Relaxed surfaces of TaC2Ti2Ge2 (R-3m)

Miller indices refer to the conventional cell with roughly a = 3.1 Å, c = 33.6 Å. A slab's termination, or an adsorbate's site, needn't be the most stable one. Unless it was free, the lattice is the bulk crystal's, which may come from another functional.

A (0001) slab (2 C, 2 Ge, 1 Ta and 2 Ti atoms), relaxed in RPBE:
7
Lattice="3.1424 0 0 -1.5712 2.7214 0 0 0 24.0408" pbc="T T F"
Ge 0 0 7.293
Ti 0 1.814 9.596
C 1.571 0.907 10.686
Ta 0 0 12.02
C 0 1.814 13.355
Ti 1.571 0.907 14.445
Ge 0 0 16.747

A (0001) slab with CO added as an adsorbate (9 C, 8 Ge, 1 O, 4 Ta and 8 Ti atoms), relaxed in RPBE with the first 16 atoms held:
30
Lattice="6.2849 0 0 -3.1424 5.4428 0 0 0 24.0408" pbc="T T F"
Ge 0 0 6.043
Ge 3.142 0 6.043
Ge -1.571 2.721 6.043
Ge 1.571 2.721 6.043
Ti 0 1.814 8.346
Ti 3.142 1.814 8.346
Ti -1.571 4.536 8.346
Ti 1.571 4.536 8.346
C 1.571 0.907 9.436
C 4.714 0.907 9.436
C 0 3.629 9.436
C 3.142 3.629 9.436
Ta 0 0 10.77
Ta 3.142 0 10.77
Ta -1.571 2.721 10.77
Ta 1.571 2.721 10.77
C 0 1.815 12.103
C 3.142 1.818 12.109
C -1.575 4.534 12.108
C 1.575 4.534 12.108
Ti 1.574 0.905 13.199
Ti 4.711 0.905 13.199
Ti 0 3.633 13.2
Ti 3.142 3.63 13.194
Ge 0 0.009 15.411
Ge 3.142 0.006 15.449
Ge -1.562 2.716 15.399
Ge 1.562 2.716 15.399
C 0 1.857 16.896
O 0 1.861 18.074

A (0001) slab with CO added as an adsorbate (9 C, 8 Ge, 1 O, 4 Ta and 8 Ti atoms), relaxed in RPBE with the first 16 atoms held:
30
Lattice="6.2849 0 0 -3.1424 5.4428 0 0 0 24.0408" pbc="T T F"
Ge 0 0 6.043
Ge 3.142 0 6.043
Ge -1.571 2.721 6.043
Ge 1.571 2.721 6.043
Ti 0 1.814 8.346
Ti 3.142 1.814 8.346
Ti -1.571 4.536 8.346
Ti 1.571 4.536 8.346
C 1.571 0.907 9.436
C 4.714 0.907 9.436
C 0 3.629 9.436
C 3.142 3.629 9.436
Ta 0 0 10.77
Ta 3.142 0 10.77
Ta -1.571 2.721 10.77
Ta 1.571 2.721 10.77
C -0.004 1.812 12.103
C 3.142 1.819 12.105
C -1.569 4.537 12.114
C 1.575 4.533 12.105
Ti 1.574 0.918 13.197
Ti 4.699 0.898 13.199
Ti 0.011 3.625 13.198
Ti 3.139 3.627 13.191
Ge 6.263 0.031 15.362
Ge 4.729 2.683 15.36
Ge -0.068 5.405 15.441
Ge 1.663 2.771 15.5
C -0.454 1.556 16.907
O -0.472 1.546 18.083

A (0001) slab with CO added as an adsorbate (9 C, 8 Ge, 1 O, 4 Ta and 8 Ti atoms), relaxed in RPBE with the first 16 atoms held:
30
Lattice="6.2849 0 0 -3.1424 5.4428 0 0 0 24.0408" pbc="T T F"
Ge 0 0 6.043
Ge 3.142 0 6.043
Ge -1.571 2.721 6.043
Ge 1.571 2.721 6.043
Ti 0 1.814 8.346
Ti 3.142 1.814 8.346
Ti -1.571 4.536 8.346
Ti 1.571 4.536 8.346
C 1.571 0.907 9.436
C 4.714 0.907 9.436
C 0 3.629 9.436
C 3.142 3.629 9.436
Ta 0 0 10.77
Ta 3.142 0 10.77
Ta -1.571 2.721 10.77
Ta 1.571 2.721 10.77
C 0 1.811 12.113
C 3.142 1.814 12.097
C -1.574 4.537 12.113
C 1.574 4.537 12.113
Ti 1.592 0.919 13.203
Ti 4.693 0.919 13.203
Ti 0 3.629 13.184
Ti 3.142 3.605 13.203
Ge 0 0 15.183
Ge -1.544 2.737 15.503
Ge 1.544 2.737 15.503
Ge 0 5.412 15.503
C 0 0 17.141
O 0 0 18.294

A (0001) slab (8 C, 8 Ge, 4 Ta and 8 Ti atoms), relaxed in RPBE with the first 16 atoms held:
28
Lattice="6.2849 0 0 -3.1424 5.4428 0 0 0 24.0408" pbc="T T F"
Ge 0 0 6.043
Ge 3.142 0 6.043
Ge -1.571 2.721 6.043
Ge 1.571 2.721 6.043
Ti 0 1.814 8.346
Ti 3.142 1.814 8.346
Ti -1.571 4.536 8.346
Ti 1.571 4.536 8.346
C 1.571 0.907 9.436
C 4.714 0.907 9.436
C 0 3.629 9.436
C 3.142 3.629 9.436
Ta 0 0 10.77
Ta 3.142 0 10.77
Ta -1.571 2.721 10.77
Ta 1.571 2.721 10.77
C -0.007 1.81 12.114
C 3.142 1.808 12.107
C -1.559 4.543 12.089
C 1.566 4.538 12.107
Ti 1.558 0.917 13.201
Ti 4.72 0.911 13.188
Ti 0.002 3.612 13.2
Ti 3.162 3.64 13.184
Ge -1.044 4.841 15.387
Ge 4.358 2.436 15.496
Ge 1.712 2.805 15.489
Ge 2.716 5.28 15.498
